Relaxed surfaces of YSr3O4 (I4/mmm)

Miller indices refer to the conventional cell with roughly a = 5.0 Å, c = 10.2 Å. A slab's termination, or an adsorbate's site, needn't be the most stable one. Unless it was free, the lattice is the bulk crystal's, which may come from another functional.

A (001) slab (24 O, 18 Sr and 6 Y atoms), relaxed in r2SCAN with the first 16 atoms held:
48
Lattice="7.1372 0 0 0 7.1372 0 0 0 28.2601" pbc="T T F"
Sr 0 0 12.76
Y 3.569 0 12.76
O 1.784 1.784 12.76
O 5.353 1.784 12.76
Y 0 3.569 12.76
Sr 3.569 3.569 12.76
O 1.784 5.353 12.76
O 5.353 5.353 12.76
O 3.569 0 15.082
O 0 3.569 15.082
Sr 1.784 1.784 15.291
Sr 5.353 1.784 15.291
Sr 1.784 5.353 15.291
Sr 5.353 5.353 15.291
O 0 0 15.5
O 3.569 3.569 15.5
Sr 2.984 0.22 6.547
Sr 0.585 3.788 6.547
Y 6.617 0.214 7.602
O 1.218 1.554 7.585
Y 4.089 3.782 7.602
O 2.351 5.123 7.585
O 4.95 1.59 7.726
O 5.756 5.159 7.726
O 7.068 0.013 9.887
O 3.639 3.582 9.887
Sr 1.755 1.788 9.99
Sr 1.813 5.356 9.99
Sr 5.303 1.797 10.216
Sr 5.403 5.366 10.216
O 0.03 3.56 10.588
O 3.538 7.129 10.588
O 1.779 1.777 17.841
O 5.347 1.792 17.84
O 5.348 5.346 17.84
O 1.778 5.36 17.841
Y 0.006 0 17.853
Sr 3.569 0 17.882
Sr 0.001 3.569 17.882
Y 3.576 3.568 17.853
O 7.133 0 20.02
O 3.565 3.569 20.02
O 3.568 0 20.273
O 7.136 3.569 20.273
Sr 1.783 1.784 20.542
Sr 5.351 1.784 20.543
Sr 1.783 5.353 20.542
Sr 5.351 5.353 20.543

A (101) slab (24 O, 18 Sr and 6 Y atoms), relaxed in r2SCAN with the first 16 atoms held:
48
Lattice="6.1921 0 0 -2.0789 9.2174 0 0 0 27.8201" pbc="T T F"
O 3.107 1.377 12.216
Sr 4.136 3.681 12.216
O -1.028 5.985 12.216
Sr 0 8.29 12.216
Sr 5.175 0.454 13.345
Sr 1.039 5.063 13.345
O 0.182 2.682 13.439
O 2.239 7.291 13.439
Y 2.079 1.836 14.475
O 3.107 4.14 14.475
Y 4.136 6.444 14.475
O -1.028 8.749 14.475
O 3.976 0.989 15.51
O -0.16 5.598 15.51
Sr 5.175 3.217 15.604
Sr 1.039 7.826 15.604
Sr 0.282 2.642 7.38
Sr 2.338 7.253 7.376
O 5.269 0.39 8.045
O 1.135 5 8.043
Sr 3.241 4.085 8.634
Sr -0.895 8.693 8.634
O 2.267 1.747 9.022
O 4.325 6.355 9.022
Y 4.224 0.911 9.791
Y 0.09 5.519 9.789
O 5.188 3.154 9.896
O 1.05 7.762 9.899
O 6.059 0.06 11.034
Sr 1.06 2.294 11.028
O 1.925 4.67 11.03
Sr 3.117 6.902 11.025
O 1.109 2.227 16.29
O 3.251 6.885 16.385
Sr 6.164 0.006 16.857
Sr 1.963 4.611 17.057
O 0.061 8.43 17.808
Sr 2.752 1.562 18.013
O 4.319 3.664 17.966
Sr -1.177 6.145 18.208
O 4.884 0.624 18.834
O 1.114 5.897 18.824
O 1.323 3.023 19.235
Y 1.726 7.873 19.322
Y 5.519 2.603 19.455
O 3.513 6.857 20.092
Sr 2.184 4.746 20.653
Sr -1.478 7.834 21.724

A (105) slab (48 O, 36 Sr and 12 Y atoms), relaxed in r2SCAN:
96
Lattice="5.0468 0 0 0 27.1878 0 0 0 26.6721" pbc="T T F"
Sr 0 1.021 6.899
O 2.523 1.019 7.656
Sr 2.523 7.066 7.797
Sr 0 20.756 7.916
O 0 7.296 8.52
O 2.523 20.834 8.561
Y 0 12.732 8.706
Y 2.523 26.438 8.719
O 0 26.517 8.741
Sr 2.523 18.461 8.835
Sr 0 4.929 8.88
Sr 2.523 10.403 8.929
O 2.523 12.698 8.861
Sr 0 24.128 9.033
O 2.523 5.119 9.154
O 0 18.687 9.162
Sr 2.523 2.688 9.529
O 0 10.71 9.586
O 2.523 24.219 9.691
Sr 0 16.349 9.852
O 0 2.853 10.314
O 0 21.988 10.339
Y 0 8.339 10.364
O 2.523 8.385 10.398
O 2.523 16.48 10.378
Y 2.523 21.982 10.354
O 0 13.823 10.57
O 2.523 0.266 10.722
Sr 0 0.441 10.914
Sr 2.523 13.992 10.864
Sr 2.523 6.031 11.334
Sr 0 19.646 11.348
O 0 6.04 11.495
O 2.523 19.597 11.563
Sr 0 11.648 11.941
Sr 2.523 25.228 11.946
O 0 25.442 12.23
Y 0 3.767 12.323
O 2.523 11.853 12.299
O 2.523 3.74 12.404
O 0 17.306 12.371
Y 2.523 17.369 12.363
O 0 9.223 12.553
O 2.523 22.809 12.583
Sr 2.523 9.385 12.798
Sr 0 22.974 12.798
Sr 2.523 1.413 13.211
O 0 1.439 13.313
O 2.523 15.006 13.36
Sr 0 15.032 13.461
Sr 0 7.06 13.874
Sr 2.523 20.659 13.874
O 2.523 7.222 14.119
O 0 20.824 14.089
O 0 12.705 14.268
Y 2.523 12.678 14.349
Y 0 26.264 14.309
O 2.523 26.327 14.301
O 0 4.592 14.373
O 2.523 18.19 14.442
Sr 2.523 4.797 14.732
Sr 0 18.405 14.726
O 0 24.036 15.109
O 2.523 10.405 15.177
Sr 0 10.414 15.339
Sr 2.523 23.986 15.324
Sr 0 2.453 15.808
Sr 2.523 16.004 15.758
O 0 16.179 15.95
O 2.523 2.622 16.102
O 0 8.06 16.274
Y 2.523 8.106 16.308
O 2.523 21.645 16.333
Y 0 21.651 16.318
O 0 27.153 16.295
O 2.523 13.592 16.358
Sr 2.523 0.096 16.82
O 0 19.413 16.982
O 2.523 5.735 17.087
Sr 0 13.757 17.143
O 0 11.326 17.518
O 2.523 24.946 17.51
Sr 2.523 19.505 17.639
Sr 0 6.042 17.743
O 0 3.747 17.811
Sr 2.523 11.516 17.793
Sr 0 25.172 17.837
O 2.523 17.116 17.931
Y 2.523 3.713 17.966
Y 0 17.195 17.953
O 0 22.799 18.111
O 2.523 9.149 18.152
Sr 2.523 22.877 18.756
Sr 0 9.379 18.875
O 0 15.426 19.016
Sr 2.523 15.424 19.773

A (111) slab (28 O, 21 Sr and 7 Y atoms), relaxed in r2SCAN:
56
Lattice="7.1372 0 0 -3.5686 10.7316 0 0 0 27.1793" pbc="T T F"
Sr 3.569 3.916 7.481
Y 0.001 0.442 7.956
O 3.568 9.207 8.563
Sr 3.569 0.225 8.652
O 2.082 5.277 8.872
O 5.055 5.278 8.873
Sr -1.819 7.727 9.18
Sr 1.819 7.727 9.18
O -0.001 1.902 9.46
O 3.568 2.663 9.621
Sr 0 4.406 9.641
Y 3.568 4.83 10.384
O -1.473 10.153 10.498
O 1.473 10.152 10.499
O 3.568 7.034 11.035
Sr 1.794 1.782 11.072
Sr 5.342 1.782 11.072
O 0 7.431 11.069
Sr 3.569 9.54 11.559
O 1.723 4.149 12.005
O 5.415 4.149 12.005
Y 0 9.544 11.966
Sr -1.721 6.596 12.692
Sr 1.72 6.596 12.693
O 3.568 1.051 12.827
O 0 1.44 12.851
Y 0 3.586 13.59
Sr 3.569 3.586 13.59
O -1.784 8.952 13.59
O 1.784 8.952 13.59
O 0 5.731 14.328
O 3.569 6.121 14.353
Sr 1.721 0.575 14.487
Sr 5.417 0.575 14.486
O 1.723 3.022 15.174
O 5.415 3.022 15.174
Y 3.569 8.359 15.213
Sr 0 8.363 15.62
O 3.569 0.138 16.145
Sr 1.795 5.389 16.108
Sr 5.343 5.389 16.108
O 3.569 10.472 16.11
O -2.096 7.75 16.681
O 2.096 7.751 16.68
Y 3.569 2.341 16.795
Sr 0 2.766 17.538
O 3.569 4.509 17.558
O 0.001 5.27 17.719
Sr -1.749 10.177 17.999
Sr 1.75 10.176 17.999
O 2.082 1.894 18.306
O 5.055 1.894 18.307
Sr 3.568 6.946 18.527
O 0.001 8.696 18.616
Y -0.001 6.73 19.224
Sr 3.568 3.256 19.699
